Relaxed structures from a DFT study of an O vacancy holding one H in amorphous In-Ga oxide (In:Ga = 1:5)

They can include metastable forms and reference structures, such as a clean host or a free molecule. Learned potentials proposed many of the starting structures, and made any amorphous part.

A periodic cell (Ga60HIn12O107, charge -1), relaxed in r2SCAN:
180
Lattice="12.9808 0 0 0 12.9808 0 0 0 12.9808" pbc="T T T"
O 6.379 9.881 0.096
O 12.911 11.896 0.078
O 10.755 8.32 0.441
Ga 1.471 10.809 0.396
O 8.373 0.668 0.641
O 11.966 4.583 0.687
O 4.55 2.165 0.773
O 2.524 7.471 0.788
Ga 0.684 7.749 0.758
O 0.145 1.848 0.916
O 2.011 3.614 0.962
O 9.17 10.806 1.002
O 7.673 3.821 1.118
Ga 5.913 6.247 1.062
Ga 12.583 0.134 1.387
Ga 3.861 3.755 1.459
In 10.881 6.38 1.493
O 5.189 7.912 1.483
O 0.62 9.48 1.472
In 10.873 2.868 1.575
Ga 5.13 0.438 1.734
Ga 7.732 2.048 1.693
O 10.857 0.634 1.757
Ga 10.203 9.458 1.786
Ga 9.393 12.496 1.78
Ga 5.798 9.794 1.866
O 7.49 6.279 2.017
O 12.85 6.813 2.134
O 4.769 5.261 2.184
O 6 11.736 2.203
Ga 3.483 8.089 2.253
Ga 0.793 3.264 2.416
O 3.991 9.886 2.397
O 10.079 4.785 2.542
Ga 2.762 11.326 2.458
O 3.584 0.036 2.675
O 6.382 1.413 2.748
Ga 8.14 4.678 2.885
O 10.989 10.651 2.918
O 0.344 12.419 2.872
O 9.015 2.514 2.98
O 9.892 7.959 2.954
O 12.048 2.947 3.271
O 3.564 3.202 3.313
O 7.066 9.605 3.287
In 0.012 10.31 3.419
O 1.13 4.792 3.525
O 8.661 12.235 3.477
O 1.331 1.916 3.583
In 7.782 7.622 3.635
O 2.597 7.489 3.748
Ga 6.997 11.49 3.711
Ga 0.831 6.824 3.785
Ga 3.055 1.388 3.866
O 6.56 3.975 3.854
Ga 5.253 5.292 3.986
O 1.979 10.55 4.055
O 12.711 8.37 4.293
In 12.713 0.782 4.399
In 11.234 4.526 4.369
O 8.473 5.747 4.371
Ga 6.267 2.278 4.5
O 5.869 6.974 4.454
Ga 2.505 4.157 4.605
Ga 10.94 8.038 4.588
Ga 9.364 1.909 4.699
In 10.185 11.538 4.829
O 10.666 0.687 4.871
O 4.68 1.441 4.965
O 2.654 0.013 5.204
O 3.856 5.291 5.22
O 12.283 11.574 5.24
O 6.215 12.075 5.313
O 7.729 1.564 5.436
O 10.992 6.353 5.361
O 10.073 9.424 5.394
O 9.766 3.559 5.59
O 1.122 6.234 5.618
Ga 4.444 12.581 5.67
Ga 2.196 10.499 5.877
O 2.446 2.927 6.029
In 2.991 7.189 5.962
O 8.057 7.762 5.976
O 12.274 3.971 6.23
O 3.971 10.809 6.224
In 8.943 5.775 6.329
Ga 6.257 7.269 6.254
O 0.308 1.15 6.367
O 5.941 3.034 6.522
O 8.807 11.372 6.497
O 1.681 8.844 6.597
Ga 8.609 9.451 6.581
Ga 4.145 2.537 6.72
O 4.723 8.065 6.817
Ga 1.973 0.445 6.906
Ga 0.012 5.569 6.895
O 6.772 9.808 7.011
Ga 12.584 11.629 7.035
Ga 7.023 11.716 7.021
O 6.857 5.751 7.154
O 1.434 11.649 7.203
O 4.023 0.668 7.341
Ga 7.542 2.001 7.277
Ga 0.586 2.74 7.34
Ga 10.639 3.4 7.3
Ga 4.894 9.807 7.557
O 9.442 1.952 7.673
O 12.109 9.934 7.717
Ga 0.266 8.509 7.779
O 7.082 0.363 8.026
O 1.033 4.428 8.045
Ga 5.911 4.43 8.025
O 10.101 5.11 7.967
O 12.272 6.884 7.959
O 4.112 3.83 8.138
O 2.787 6.586 8.112
O 11.422 12.478 8.166
O 9.237 9.172 8.341
O 1.773 1.59 8.45
O 11.961 2.616 8.413
O 5.522 11.405 8.374
O 7.168 3.199 8.697
Ga 2.669 4.843 8.717
Ga 10.237 0.754 8.835
In 10.506 10.705 8.905
Ga 4.496 12.792 8.93
O 3.562 9.495 8.966
Ga 10.938 6.215 9.333
Ga 2.836 7.858 9.4
O 1.035 8.487 9.5
O 9.153 12.301 9.509
Ga 8.253 8.492 9.688
O 2.874 12.287 9.726
O 5.715 5.308 9.775
Ga 7.293 12.955 9.88
O 6.552 8.005 10.011
Ga 1.737 0.745 10.09
O 8.95 6.765 10.079
Ga 11.893 2.936 10.222
O 5.395 0.536 10.316
O 10.518 1.747 10.401
Ga 2.941 10.558 10.402
Ga 7.054 2.97 10.492
O 11.524 4.816 10.472
O 2.802 4.883 10.542
O 11.416 7.634 10.531
O 0.048 0.533 10.647
Ga 7.161 6.155 10.618
O 11.741 10.528 10.636
O 7.889 1.412 10.944
Ga 12.894 9.026 10.885
Ga 4.544 4.6 11.049
O 3.522 7.521 11.09
O 7.181 11.559 11.093
O 5.351 2.969 11.212
O 7.865 4.453 11.186
O 9.051 9.16 11.229
O 0.337 3.275 11.378
O 4.42 10.329 11.444
Ga 12.113 12.174 11.429
O 1.503 10.279 11.515
O 2.646 1.523 11.584
Ga 10.029 7.641 11.788
In 5.369 8.441 11.763
Ga 9.466 1.268 11.949
Ga 4.552 1.437 11.944
Ga 12.64 4.928 12.018
In 8.969 11.051 11.953
O 10.37 12.598 12.04
Ga 2.698 6.262 12.242
Ga 5.72 11.379 12.184
O 0.836 6.309 12.259
O 6.373 6.636 12.28
H 12.89 8.528 12.384
Ga 1.392 2.424 12.638
O 9.878 2.899 12.738
Ga 8.814 4.434 12.726
O 4.095 5.115 12.782
O 9.646 6.061 12.758
O 5.041 12.876 12.916

A periodic cell (Ga60HIn12O107, charge -1), relaxed in HSE06:
180
Lattice="12.9808 0 0 0 12.9808 0 0 0 12.9808" pbc="T T T"
O 6.332 9.867 0.103
O 12.91 11.906 0.072
Ga 1.456 10.806 0.392
O 10.752 8.304 0.451
O 8.376 0.671 0.647
O 11.933 4.599 0.661
O 4.551 2.161 0.766
O 2.529 7.481 0.788
Ga 0.688 7.739 0.765
O 0.136 1.843 0.918
O 2.002 3.591 0.976
O 9.188 10.806 1.002
O 7.697 3.82 1.137
Ga 5.927 6.277 1.086
Ga 12.578 0.135 1.388
Ga 3.858 3.749 1.443
In 10.879 6.373 1.491
O 0.607 9.474 1.457
In 10.886 2.873 1.574
O 5.194 7.91 1.565
Ga 5.131 0.438 1.739
O 10.852 0.633 1.742
Ga 7.751 2.051 1.705
Ga 10.204 9.449 1.79
Ga 9.391 12.499 1.781
Ga 5.785 9.793 1.883
O 7.501 6.286 2.029
O 12.85 6.8 2.131
O 4.795 5.239 2.162
O 5.996 11.734 2.215
Ga 3.471 8.105 2.261
Ga 0.811 3.26 2.445
O 3.974 9.899 2.385
O 10.08 4.791 2.547
Ga 2.752 11.339 2.455
O 3.581 0.043 2.674
O 6.389 1.417 2.739
Ga 8.146 4.685 2.89
O 10.992 10.625 2.929
O 0.314 12.413 2.876
O 9.035 2.505 2.985
O 9.88 7.962 2.958
O 12.057 2.984 3.261
O 3.559 3.192 3.298
O 7.062 9.601 3.293
In 0.012 10.303 3.409
O 1.16 4.793 3.533
O 8.667 12.211 3.472
O 1.323 1.891 3.585
In 7.782 7.622 3.643
O 2.586 7.505 3.749
Ga 6.998 11.482 3.716
Ga 0.829 6.823 3.783
Ga 3.056 1.391 3.875
O 6.568 3.97 3.858
Ga 5.265 5.291 3.969
O 1.964 10.569 4.054
O 12.7 8.369 4.269
In 12.714 0.761 4.408
In 11.209 4.524 4.375
O 8.474 5.748 4.38
Ga 6.284 2.269 4.497
O 5.891 6.959 4.456
Ga 2.535 4.157 4.597
Ga 10.935 8.04 4.582
Ga 9.374 1.901 4.702
O 10.672 0.675 4.85
In 10.186 11.523 4.826
O 4.697 1.438 4.96
O 2.669 0.021 5.211
O 3.862 5.312 5.192
O 12.273 11.569 5.25
O 10.985 6.353 5.348
O 6.212 12.067 5.315
O 7.74 1.562 5.438
O 10.071 9.415 5.405
O 9.769 3.548 5.593
O 1.115 6.259 5.614
Ga 4.45 12.587 5.678
Ga 2.191 10.511 5.874
O 2.487 2.917 6.001
In 2.984 7.2 5.952
O 8.053 7.763 5.987
O 12.259 3.983 6.235
O 3.965 10.815 6.219
In 8.94 5.791 6.33
Ga 6.254 7.26 6.253
O 0.317 1.173 6.357
O 5.962 3.02 6.53
O 8.798 11.363 6.476
O 1.675 8.856 6.591
Ga 8.607 9.45 6.59
Ga 4.167 2.534 6.712
O 4.72 8.071 6.79
Ga 1.974 0.459 6.9
Ga 0.018 5.569 6.881
O 6.771 9.808 7.02
Ga 12.577 11.618 7.039
Ga 7.023 11.711 7.019
O 6.859 5.75 7.153
O 1.423 11.665 7.186
O 4.029 0.676 7.344
Ga 7.545 1.992 7.283
Ga 10.631 3.414 7.305
Ga 0.569 2.74 7.353
Ga 4.891 9.81 7.541
O 9.446 1.96 7.684
O 12.11 9.932 7.73
Ga 0.269 8.51 7.776
O 7.094 0.352 8.034
O 1.06 4.427 8.003
Ga 5.929 4.427 8.031
O 10.095 5.129 7.961
O 12.286 6.878 7.955
O 4.129 3.848 8.111
O 2.791 6.599 8.099
O 11.408 12.474 8.158
O 1.765 1.589 8.446
O 11.958 2.644 8.42
O 9.225 9.196 8.358
O 5.514 11.409 8.355
O 7.17 3.192 8.707
Ga 2.686 4.853 8.685
Ga 10.227 0.75 8.838
In 10.51 10.708 8.912
Ga 4.503 12.793 8.928
O 3.561 9.493 8.961
Ga 10.958 6.216 9.328
Ga 2.831 7.86 9.395
O 1.032 8.486 9.496
O 9.152 12.297 9.506
Ga 8.265 8.485 9.705
O 2.877 12.293 9.719
O 5.723 5.296 9.79
Ga 7.298 12.956 9.893
O 6.564 8.004 10.027
Ga 1.738 0.745 10.087
O 8.936 6.762 10.104
Ga 11.887 2.94 10.229
O 5.399 0.518 10.323
O 10.526 1.739 10.403
Ga 2.945 10.565 10.392
Ga 7.045 2.975 10.501
O 11.538 4.819 10.466
O 2.805 4.899 10.503
O 11.408 7.629 10.527
O 0.053 0.513 10.633
Ga 7.15 6.156 10.646
O 11.749 10.531 10.628
O 7.895 1.421 10.941
Ga 12.902 9.034 10.881
Ga 4.525 4.587 11.04
O 3.517 7.53 11.085
O 7.194 11.576 11.128
O 5.332 2.955 11.194
O 7.84 4.452 11.221
O 9.06 9.16 11.241
O 0.327 3.27 11.389
O 4.437 10.341 11.409
Ga 12.109 12.175 11.428
O 1.514 10.279 11.512
O 2.635 1.518 11.588
In 5.363 8.455 11.73
Ga 10.032 7.632 11.791
Ga 4.542 1.431 11.949
Ga 9.466 1.264 11.952
Ga 12.647 4.931 12.015
In 8.974 11.044 11.964
O 10.362 12.59 12.024
Ga 2.7 6.275 12.24
Ga 5.716 11.38 12.191
O 0.843 6.307 12.269
O 6.327 6.65 12.294
H 12.874 8.521 12.375
Ga 1.381 2.416 12.648
O 9.878 2.89 12.75
Ga 8.824 4.428 12.736
O 4.047 5.086 12.765
O 9.63 6.064 12.768
O 5.034 12.871 12.923

A periodic cell (Ga60HIn12O107, charge +1), relaxed in r2SCAN:
180
Lattice="12.9808 0 0 0 12.9808 0 0 0 12.9808" pbc="T T T"
O 12.77 11.478 0.025
O 6.285 9.839 0.251
O 10.924 8.39 0.482
O 12.431 5.215 0.625
O 8.684 0.83 0.814
O 4.464 2.133 0.789
O 0.353 1.585 0.85
O 1.938 3.618 0.886
O 9.245 10.861 0.886
Ga 5.51 6.324 1.02
O 2.087 6.782 0.959
O 7.731 3.78 1.14
O 4.615 7.979 1.335
Ga 12.77 12.833 1.284
Ga 3.807 3.696 1.498
In 10.849 6.502 1.577
O 1.03 9.312 1.682
Ga 5.055 0.419 1.752
Ga 7.686 2.027 1.776
In 10.641 2.595 1.79
Ga 0.888 5.657 1.756
Ga 10.167 9.523 1.753
Ga 9.556 12.443 1.817
Ga 5.423 9.782 1.893
O 7.127 6.311 2.006
Ga 2.763 8.314 2.042
O 11.17 0.432 2.089
O 3.566 10.083 2.148
Ga 0.838 2.849 2.346
O 4.582 5.215 2.257
O 5.794 11.713 2.305
O 10.068 4.744 2.418
O 3.461 0.08 2.631
O 0.808 12.096 2.61
O 6.319 1.397 2.764
Ga 8.03 4.783 2.789
O 9.771 8.036 2.896
O 11.019 10.69 2.87
Ga 2.599 11.458 2.92
O 12.529 6.393 2.957
O 8.975 2.432 3.082
O 12.077 2.949 3.2
O 1.258 4.529 3.233
O 3.483 3.069 3.301
O 6.759 9.559 3.283
O 8.636 12.096 3.444
In 12.977 10.315 3.456
O 1.257 1.625 3.608
In 7.605 7.668 3.568
Ga 6.928 11.425 3.689
O 6.537 3.99 3.847
O 2.374 7.588 3.751
Ga 3.052 1.342 3.955
Ga 5.242 5.329 3.976
In 11.348 4.694 4.244
O 8.459 5.847 4.224
Ga 0.644 7.251 4.235
O 1.912 10.438 4.324
In 12.552 0.785 4.415
Ga 6.252 2.299 4.515
Ga 2.522 4.152 4.542
O 5.798 6.983 4.518
Ga 10.704 8.082 4.595
O 12.469 8.62 4.554
Ga 9.321 2.014 4.841
In 10.096 11.593 4.898
O 10.566 0.729 4.985
O 4.696 1.43 4.98
O 12.251 11.697 5.149
O 3.813 5.289 5.196
O 2.725 12.911 5.225
O 9.85 9.517 5.304
O 10.871 6.432 5.371
O 6.289 12.071 5.359
O 7.685 1.591 5.485
O 9.815 3.697 5.511
O 1.113 6.142 5.658
Ga 4.524 12.57 5.73
O 2.43 2.917 5.967
O 8.044 7.731 5.996
In 3.018 7.126 6.051
Ga 2.23 10.402 6.11
O 12.306 4.031 6.191
In 8.903 5.744 6.224
O 0.343 1.115 6.338
Ga 6.258 7.243 6.298
O 4.008 10.798 6.293
O 5.926 3.066 6.551
Ga 8.566 9.407 6.65
Ga 4.133 2.575 6.723
O 1.634 8.74 6.706
O 8.913 11.395 6.757
Ga 2.017 0.417 6.915
O 4.731 8.038 6.876
Ga 0.023 5.567 7.029
O 6.781 9.824 6.954
Ga 12.597 11.726 6.973
O 6.857 5.703 7.133
Ga 7.075 11.74 7.1
Ga 10.658 3.479 7.232
O 4.078 0.711 7.327
Ga 7.497 2.035 7.325
Ga 0.607 2.725 7.296
O 1.426 11.649 7.278
O 9.43 2.046 7.593
Ga 4.966 9.795 7.579
O 12.066 10.022 7.632
O 10.046 5.119 7.922
Ga 0.154 8.56 7.883
O 12.221 6.897 8.032
O 7.029 0.413 8.1
O 1.04 4.392 8.112
Ga 5.909 4.436 8.072
O 11.451 12.607 8.083
O 4.095 3.844 8.151
O 2.782 6.569 8.2
O 11.954 2.615 8.344
O 1.779 1.592 8.411
O 9.24 9.167 8.395
O 5.607 11.393 8.411
In 10.389 10.879 8.698
Ga 10.289 0.896 8.761
O 7.155 3.205 8.762
Ga 2.674 4.829 8.811
O 3.604 9.498 8.929
Ga 4.761 12.939 8.882
Ga 10.736 6.179 9.343
Ga 2.803 7.914 9.425
O 9.193 12.51 9.514
O 0.997 8.532 9.568
O 3.102 12.424 9.599
O 5.747 5.315 9.811
Ga 8.275 8.519 9.77
Ga 7.421 0.074 10.02
Ga 1.858 0.729 10.045
O 6.564 8.017 10.016
O 8.957 6.762 10.064
Ga 11.934 2.968 10.156
Ga 3.263 10.734 10.279
O 5.554 0.622 10.359
O 10.57 1.808 10.37
O 11.432 4.782 10.422
H 1.122 10.157 10.516
Ga 7.126 3.039 10.567
O 2.888 4.824 10.628
O 11.233 10.784 10.641
Ga 7.155 6.203 10.676
O 11.384 7.461 10.675
O 0.223 0.554 10.785
O 7.981 1.525 11.113
Ga 4.636 4.623 11.132
O 3.441 7.653 11.17
Ga 0.087 8.079 11.183
O 1.657 10.628 11.181
O 5.455 3.018 11.349
O 7.939 4.524 11.257
O 4.678 10.451 11.333
O 7.438 11.65 11.25
O 0.303 3.323 11.388
O 0.894 6.386 11.443
O 8.939 9.098 11.402
Ga 12.13 12.218 11.378
O 2.755 1.573 11.501
Ga 12.666 5.059 11.79
In 5.373 8.499 11.78
In 9.387 11.11 11.78
Ga 10.004 7.685 11.901
Ga 4.64 1.444 11.954
Ga 9.619 1.415 11.984
Ga 2.647 6.257 12.153
O 6.311 6.693 12.305
Ga 5.958 11.387 12.288
O 10.573 12.849 12.266
Ga 1.42 2.37 12.509
O 10.147 3.039 12.81
Ga 8.892 4.458 12.798
O 4.138 5.223 12.823
O 9.637 6.127 12.867
O 5.203 12.91 12.932
Ga 0.464 9.696 12.95

A periodic cell (Ga60HIn12O107, charge +1), relaxed in HSE06:
180
Lattice="12.9808 0 0 0 12.9808 0 0 0 12.9808" pbc="T T T"
O 12.773 11.488 0.012
O 6.255 9.834 0.242
O 10.922 8.368 0.503
O 12.442 5.223 0.624
O 8.662 0.82 0.815
O 4.472 2.122 0.786
O 0.357 1.581 0.855
O 1.947 3.597 0.89
O 9.265 10.852 0.891
Ga 5.5 6.328 1.015
O 2.09 6.779 0.966
O 7.744 3.776 1.158
Ga 12.767 12.834 1.282
O 4.612 7.97 1.373
Ga 3.804 3.669 1.507
In 10.853 6.49 1.587
O 1.04 9.318 1.676
Ga 5.055 0.407 1.755
Ga 7.691 2.024 1.785
In 10.642 2.587 1.804
Ga 0.89 5.659 1.761
Ga 10.176 9.515 1.764
Ga 9.543 12.443 1.811
Ga 5.418 9.771 1.893
O 7.115 6.306 2.01
Ga 2.763 8.313 2.049
O 11.158 0.429 2.061
O 3.567 10.079 2.148
O 4.593 5.186 2.239
O 5.799 11.704 2.3
Ga 0.84 2.842 2.352
O 10.066 4.747 2.434
O 0.816 12.074 2.577
O 3.472 0.069 2.655
O 6.317 1.397 2.76
Ga 8.021 4.788 2.795
O 9.762 8.036 2.901
O 11.029 10.675 2.881
Ga 2.596 11.451 2.899
O 12.531 6.383 2.96
O 8.986 2.413 3.083
O 12.078 2.965 3.194
O 1.271 4.523 3.224
O 3.468 3.049 3.298
O 6.757 9.55 3.276
O 8.637 12.068 3.438
In 0.002 10.319 3.451
O 1.24 1.599 3.602
In 7.597 7.662 3.556
Ga 6.924 11.414 3.687
O 6.53 3.984 3.848
O 2.358 7.605 3.757
Ga 3.041 1.334 3.968
Ga 5.242 5.331 3.959
O 8.442 5.85 4.23
Ga 0.633 7.254 4.233
In 11.333 4.693 4.251
O 1.903 10.464 4.323
In 12.548 0.8 4.453
Ga 6.254 2.291 4.514
Ga 2.533 4.148 4.534
O 5.81 6.973 4.51
O 12.46 8.623 4.529
Ga 10.698 8.091 4.591
Ga 9.323 2.016 4.846
In 10.096 11.587 4.891
O 10.562 0.725 4.961
O 4.698 1.433 4.985
O 3.801 5.312 5.163
O 12.245 11.711 5.156
O 2.724 12.929 5.249
O 9.853 9.519 5.317
O 10.857 6.436 5.354
O 6.277 12.068 5.351
O 7.689 1.6 5.488
O 9.818 3.696 5.511
O 1.104 6.168 5.665
Ga 4.52 12.58 5.742
O 2.451 2.92 5.956
In 3.007 7.136 6.044
O 8.04 7.735 6.006
Ga 2.222 10.416 6.105
O 12.294 4.05 6.199
In 8.902 5.761 6.221
O 0.345 1.152 6.347
Ga 6.256 7.238 6.287
O 3.997 10.807 6.283
O 5.935 3.059 6.559
Ga 4.143 2.576 6.72
O 1.627 8.756 6.705
Ga 8.559 9.413 6.652
O 8.903 11.397 6.738
O 4.727 8.044 6.841
Ga 2.006 0.431 6.923
O 6.777 9.832 6.947
Ga 0.025 5.575 7.028
Ga 12.584 11.708 6.98
O 6.856 5.703 7.124
Ga 7.071 11.745 7.088
Ga 10.654 3.496 7.236
O 4.081 0.724 7.335
Ga 7.497 2.033 7.33
Ga 0.6 2.738 7.321
O 1.411 11.663 7.265
O 9.434 2.058 7.596
Ga 4.961 9.8 7.553
O 12.06 10.021 7.652
O 10.044 5.138 7.914
Ga 0.156 8.563 7.889
O 12.225 6.9 8.035
O 7.03 0.412 8.1
O 4.106 3.866 8.129
O 1.059 4.404 8.093
Ga 5.923 4.435 8.07
O 11.434 12.608 8.069
O 2.789 6.585 8.191
O 1.774 1.593 8.42
O 11.951 2.647 8.355
O 9.221 9.195 8.404
O 5.596 11.403 8.38
In 10.379 10.891 8.701
Ga 10.28 0.9 8.761
O 7.157 3.204 8.767
Ga 2.689 4.845 8.793
O 3.611 9.498 8.918
Ga 4.766 12.941 8.881
Ga 10.739 6.175 9.351
Ga 2.807 7.922 9.421
O 9.184 12.518 9.495
O 1 8.531 9.57
O 3.107 12.426 9.602
O 5.762 5.301 9.821
Ga 8.299 8.502 9.781
Ga 7.425 0.077 10.024
Ga 1.857 0.722 10.049
O 6.59 8.003 10.023
O 8.968 6.749 10.072
Ga 11.924 2.973 10.168
Ga 3.287 10.734 10.267
O 5.558 0.608 10.363
O 10.576 1.8 10.374
O 11.444 4.786 10.43
H 1.17 10.113 10.539
Ga 7.114 3.047 10.571
O 2.892 4.84 10.606
O 11.205 10.797 10.637
Ga 7.157 6.2 10.692
O 11.388 7.451 10.688
O 0.223 0.526 10.772
O 7.984 1.537 11.102
Ga 4.627 4.619 11.123
O 3.453 7.663 11.161
Ga 0.089 8.077 11.185
O 1.703 10.589 11.196
O 5.436 3.008 11.335
O 7.925 4.521 11.284
O 4.723 10.449 11.284
O 7.454 11.666 11.27
O 0.296 3.316 11.398
O 8.953 9.083 11.411
Ga 12.109 12.221 11.378
O 2.746 1.564 11.507
O 0.903 6.391 11.456
Ga 12.683 5.059 11.794
In 5.39 8.504 11.751
In 9.383 11.093 11.795
Ga 10.016 7.673 11.92
Ga 4.633 1.435 11.956
Ga 9.61 1.411 11.986
Ga 2.659 6.276 12.154
O 6.311 6.713 12.312
Ga 5.959 11.388 12.284
O 10.55 12.841 12.256
Ga 1.418 2.364 12.516
O 10.136 3.022 12.833
Ga 8.894 4.45 12.812
O 4.139 5.242 12.802
O 9.644 6.115 12.88
Ga 0.484 9.713 12.947
O 5.182 12.896 12.933

A periodic cell (Ga60HIn12O107, charge +1), relaxed in r2SCAN:
180
Lattice="12.9808 0 0 0 12.9808 0 0 0 12.9808" pbc="T T T"
O 6.168 9.823 0.181
O 10.914 8.353 0.47
O 12.492 5.226 0.593
O 0.389 1.663 0.839
O 4.425 2.09 0.795
O 8.767 0.851 0.896
O 1.981 3.699 0.911
O 9.233 10.837 0.865
Ga 5.62 6.267 0.963
O 2.155 6.844 1.011
O 7.734 3.739 1.133
Ga 12.848 12.885 1.224
H 0.298 8.484 1.457
Ga 3.828 3.634 1.568
In 10.885 6.474 1.552
O 4.822 7.878 1.554
O 0.728 9.342 1.561
Ga 5.046 0.369 1.741
Ga 0.952 5.629 1.729
Ga 10.165 9.496 1.724
Ga 7.677 1.997 1.804
In 10.615 2.547 1.802
Ga 9.633 12.385 1.832
Ga 5.464 9.749 1.88
O 7.204 6.227 1.985
O 11.244 0.424 2.092
O 3.549 9.944 2.132
O 4.621 5.168 2.228
Ga 3.069 8.095 2.17
O 5.78 11.658 2.295
Ga 0.834 2.841 2.367
O 10.132 4.728 2.42
O 0.888 11.977 2.426
O 3.484 0.008 2.661
O 6.293 1.362 2.765
Ga 8.07 4.699 2.814
O 10.946 10.735 2.839
O 12.638 6.511 2.855
O 9.786 8.018 2.885
Ga 2.624 11.373 2.861
O 8.927 2.53 3.122
O 12.057 2.909 3.239
O 3.44 3.022 3.332
O 1.223 4.508 3.259
O 6.818 9.54 3.259
O 8.621 12.121 3.433
In 7.618 7.62 3.534
In 12.902 10.42 3.475
O 1.233 1.529 3.555
Ga 6.933 11.407 3.679
O 2.424 7.567 3.824
O 6.523 3.954 3.86
Ga 3.026 1.277 3.965
Ga 5.251 5.307 3.967
O 8.477 5.805 4.225
Ga 0.652 7.286 4.245
In 11.334 4.674 4.26
O 1.869 10.423 4.279
In 12.474 0.893 4.443
Ga 6.212 2.27 4.534
O 5.811 6.96 4.506
O 12.465 8.659 4.508
Ga 2.503 4.136 4.573
Ga 10.706 8.095 4.577
Ga 9.271 2.051 4.874
In 10.049 11.618 4.91
O 10.5 0.754 4.983
O 4.666 1.398 5.007
O 12.216 11.761 5.114
O 3.812 5.272 5.177
O 2.703 12.882 5.244
O 10.906 6.439 5.338
O 9.842 9.527 5.285
O 6.276 12.049 5.342
O 7.65 1.575 5.5
O 9.806 3.714 5.534
O 1.105 6.132 5.64
Ga 4.506 12.531 5.758
O 2.406 2.905 5.99
O 8.047 7.719 5.974
In 3.02 7.106 6.062
Ga 2.207 10.391 6.069
O 12.3 4.027 6.196
In 8.907 5.746 6.23
O 3.992 10.741 6.235
O 0.325 1.129 6.345
Ga 6.26 7.24 6.293
O 5.893 3.044 6.569
Ga 8.555 9.398 6.631
O 1.61 8.725 6.655
Ga 4.107 2.536 6.763
O 8.896 11.389 6.753
Ga 1.994 0.407 6.919
O 4.73 8.025 6.878
Ga 12.58 11.74 6.947
Ga 0.017 5.575 7.02
O 6.779 9.807 6.983
O 6.851 5.689 7.121
Ga 7.052 11.738 7.088
O 1.403 11.635 7.243
Ga 7.478 2.024 7.343
Ga 0.602 2.726 7.321
Ga 10.656 3.491 7.257
O 4.037 0.671 7.363
O 9.418 2.068 7.585
Ga 4.929 9.786 7.588
O 12.04 10.037 7.579
O 10.06 5.142 7.916
Ga 0.149 8.592 7.866
O 12.219 6.914 8.01
O 11.422 12.631 8.033
O 7.064 0.397 8.104
O 1.028 4.402 8.115
Ga 5.896 4.426 8.064
O 4.077 3.834 8.169
O 2.786 6.558 8.189
O 5.551 11.427 8.302
O 1.781 1.589 8.415
O 11.947 2.616 8.361
O 9.286 9.143 8.35
In 10.361 10.906 8.654
Ga 10.283 0.924 8.756
O 7.139 3.199 8.771
Ga 2.661 4.83 8.821
O 3.543 9.536 8.927
Ga 4.63 12.842 8.948
Ga 10.792 6.198 9.33
Ga 2.784 7.935 9.385
O 1.007 8.549 9.518
O 9.196 12.538 9.503
Ga 8.337 8.479 9.722
O 2.981 12.329 9.676
O 5.756 5.296 9.81
O 6.626 7.946 9.877
Ga 7.41 0.084 10.003
Ga 1.82 0.73 10.057
O 9.014 6.736 10.069
Ga 11.957 2.951 10.187
O 5.505 0.604 10.342
O 10.529 1.852 10.37
O 11.487 4.797 10.396
Ga 3.212 10.642 10.457
Ga 7.09 3.039 10.576
O 2.867 4.841 10.642
Ga 7.195 6.178 10.647
O 11.201 10.829 10.594
O 0.121 0.645 10.658
O 11.424 7.476 10.675
O 4.965 10.478 10.949
O 7.931 1.526 11.141
Ga 4.621 4.628 11.114
O 3.508 7.684 11.108
Ga 0.097 8.23 11.148
O 7.933 4.507 11.264
O 7.473 11.71 11.279
Ga 12.037 12.319 11.301
O 5.419 3.013 11.367
O 0.344 3.377 11.379
O 8.934 9.074 11.375
O 2.731 1.587 11.497
O 0.932 6.505 11.492
In 5.462 8.524 11.584
Ga 12.721 5.138 11.743
In 9.387 11.089 11.765
Ga 4.614 1.421 11.942
Ga 10.016 7.658 11.881
Ga 9.582 1.434 11.982
O 2.285 10.606 11.972
Ga 2.694 6.346 12.139
Ga 5.936 11.385 12.213
O 6.415 6.773 12.274
O 10.515 12.867 12.253
Ga 1.468 2.472 12.516
Ga 0.739 9.978 12.664
O 10.157 3.034 12.819
Ga 8.896 4.441 12.801
O 4.208 5.345 12.773
O 9.668 6.092 12.85
O 12.801 11.636 12.863
O 5.175 12.881 12.917
